Trigonal Ti2NiAl3 from first principles

Ti2NiAl3 was built from Ta2NiAl3 (R-3m; itself a constructed crystal) by replacing Ta by Ti.

How was it computed?
Structure relaxed by r2SCAN in our DFT code. Also run on that structure: RPA@r2SCAN (VASP). Relaxed separately: the hybrid HSE06 (our DFT code) and PBEsol (our DFT code).

Computing times, on virtual CPUs of a shared AMD EPYC server
Method | k-points | One run
r2SCAN (our DFT code) | 10×10×10 | 48 s on 1 CPU
PBEsol (our DFT code) | 10×10×10 | 29 s on 1 CPU
MS-B86bl (VASP) | 10×10×10 | not given
r2SCAN+rVV10 (our DFT code) | 10×10×10 | 25 s on 1 CPU
HSE06 (our DFT code) | 8×8×8 | 44 s on 4 CPUs
RPA@r2SCAN (VASP) | n/a | not given
One run is the wall time to compute the 6-atom cell from scratch, at fixed geometry with those k-points, plus any analysis of its bands, orbitals and charges, which differs between methods. The RPA's time for a cell covers about twenty starts of its program, on the primitive cell and several k-meshes, which count as one run.

The properties listed below are for a state with no moment on Ni. The RPA's numerical error is about 5 meV per atom in a crystal with a clear gap and 15 in one without, or at times three times that, so it doesn't resolve smaller differences. Its formation energies count from magnetic elements whose own energies can be 0.1 to 0.2 eV per atom off. HSE06 tends to make a metal's bands too wide and its moments too large, so a GGA is often nearer to measurement. The density of states is a broadened average over interpolated bands, and can be 20% or more from the value at the Fermi level itself.

What does the calculation predict?
Property | Method and value
Formation energy (eV/atom) | r2SCAN gives −0.527, HSE06 gives −0.500, PBEsol gives −0.481, RPA@r2SCAN gives −0.480
Volume per atom (Å³) | r2SCAN gives 14.71, HSE06 gives 14.66, PBEsol gives 14.55
Bulk modulus (GPa) | HSE06 gives 139, PBEsol gives 137
Density of states at E_F (states/eV per atom) | r2SCAN gives 0.90, HSE06 gives 0.60, PBEsol gives 1.06
Shear modulus (GPa) | HSE06 gives 103, PBEsol gives 96
Debye temperature from elasticity (K) | HSE06 gives 647, PBEsol gives 626

It has no band gap in r2SCAN, and the states at the Fermi level are mainly Ti d. It has none in HSE06 either.

What is known of its stability?
At 0 K, r2SCAN finds no imaginary vibration at the zone centre.

Where are the atoms?
{"space_group": "R-3m (No. 166, hexagonal axes)", "abc_angstrom": [5.097, 5.097, 11.765], "angles": [90, 90, 120], "sites": [["Al", "9d", 0, 0.5, 0.5], ["Ni", "3a", 0, 0, 0], ["Ti", "6c", 0, 0, 0.3751]]}